Relaxed structures: P42/mnm GeO2(110) on F-43m BN(110)

3 cells of GeO2(110) on 6 of BN(110), with [1-10] along [1-1-1]; the film is strained by +2.5% and +0.5% in the plane and −0.7% along its normal. The learned potential PET-MAD placed the film on the substrate, for up to three pairs of terminations. DFT then relaxed up to 6 Å on each side of the interface, with the rest of the substrate held and the rest of the film rigid, and the same atoms of each slab alone.

The strained slab of P42/mnm GeO2(110) alone (36 Ge and 72 O atoms), relaxed in r2SCAN+rVV10:
108
Lattice="5.1061 3.6106 0 -5.1061 7.2211 0 0 0 32" pbc="T T F"
O 3.391 5.524 7.042
O 1.69 7.931 7.042
O -0.012 10.338 7.042
O 0.743 1.846 8.13
O 2.636 3.185 8.134
O -0.957 4.255 8.134
Ge 4.242 4.321 8.088
O 0.937 5.593 8.131
O -2.66 6.66 8.132
Ge 2.543 6.729 8.088
O -0.767 7.999 8.133
Ge 0.839 9.135 8.088
Ge 0.839 3.72 8.401
Ge -0.862 6.127 8.401
Ge -2.565 8.533 8.401
O 3.393 5.526 9.462
O 1.693 7.933 9.462
O -0.012 10.339 9.462
O 0.839 3.719 10.192
O -0.862 6.127 10.192
O -2.566 8.532 10.192
Ge 3.391 5.525 11.315
Ge 1.689 7.931 11.315
Ge -0.012 10.338 11.315
O 0.141 1.421 11.373
Ge 1.69 2.516 11.419
O 3.238 3.611 11.373
O -1.561 3.829 11.374
Ge -0.013 4.922 11.419
O 1.535 6.016 11.371
O -3.263 6.234 11.374
Ge -1.715 7.329 11.419
O -0.167 8.424 11.371
O 0.838 3.718 12.566
O -0.864 6.125 12.566
O -2.566 8.532 12.566
O 3.391 5.524 13.254
O 1.689 7.931 13.254
O -0.013 10.339 13.254
O 0.699 1.811 14.456
O 2.679 3.22 14.454
Ge 0.838 3.718 14.455
O -1.003 4.218 14.456
Ge 4.242 4.32 14.455
O 0.977 5.627 14.454
Ge -0.864 6.125 14.455
O -2.705 6.625 14.456
Ge 2.54 6.727 14.455
O -0.725 8.034 14.454
Ge -2.566 8.532 14.455
Ge 0.838 9.134 14.455
O 3.391 5.524 15.656
O 1.689 7.931 15.656
O -0.013 10.338 15.656
O 0.838 3.719 16.344
O -0.864 6.126 16.344
O -2.566 8.533 16.344
O 0.126 1.415 17.544
Ge 1.689 2.515 17.545
O 3.252 3.616 17.546
O -1.576 3.822 17.544
Ge -0.013 4.922 17.545
Ge 3.392 5.523 17.545
O 1.55 6.023 17.546
O -3.278 6.229 17.544
Ge -1.715 7.329 17.545
Ge 1.689 7.93 17.545
O -0.152 8.43 17.546
Ge -0.013 10.337 17.545
O 0.838 3.718 18.746
O -0.864 6.125 18.746
O -2.566 8.532 18.746
O 3.391 5.524 19.434
O 1.689 7.931 19.434
O -0.013 10.339 19.434
O 0.683 1.804 20.628
O 2.694 3.225 20.626
O -1.019 4.211 20.628
Ge 4.241 4.319 20.578
O 0.992 5.632 20.626
O -2.721 6.618 20.628
Ge 2.539 6.726 20.578
O -0.71 8.039 20.626
Ge 0.837 9.133 20.578
Ge 0.837 3.717 20.679
Ge -0.865 6.124 20.679
Ge -2.567 8.531 20.679
O 3.391 5.523 21.809
O 1.689 7.93 21.809
O -0.013 10.337 21.809
O 0.838 3.717 22.537
O -0.864 6.124 22.537
O -2.566 8.531 22.537
Ge 3.391 5.521 23.601
Ge 1.689 7.927 23.601
Ge -0.013 10.335 23.601
O 0.08 1.374 23.887
Ge 1.689 2.512 23.905
O 3.297 3.651 23.881
O -1.622 3.781 23.887
Ge -0.013 4.919 23.905
O 1.595 6.058 23.881
O -3.324 6.188 23.887
Ge -1.715 7.326 23.905
O -0.107 8.465 23.881
O 0.839 3.717 24.959
O -0.863 6.124 24.959
O -2.565 8.531 24.959
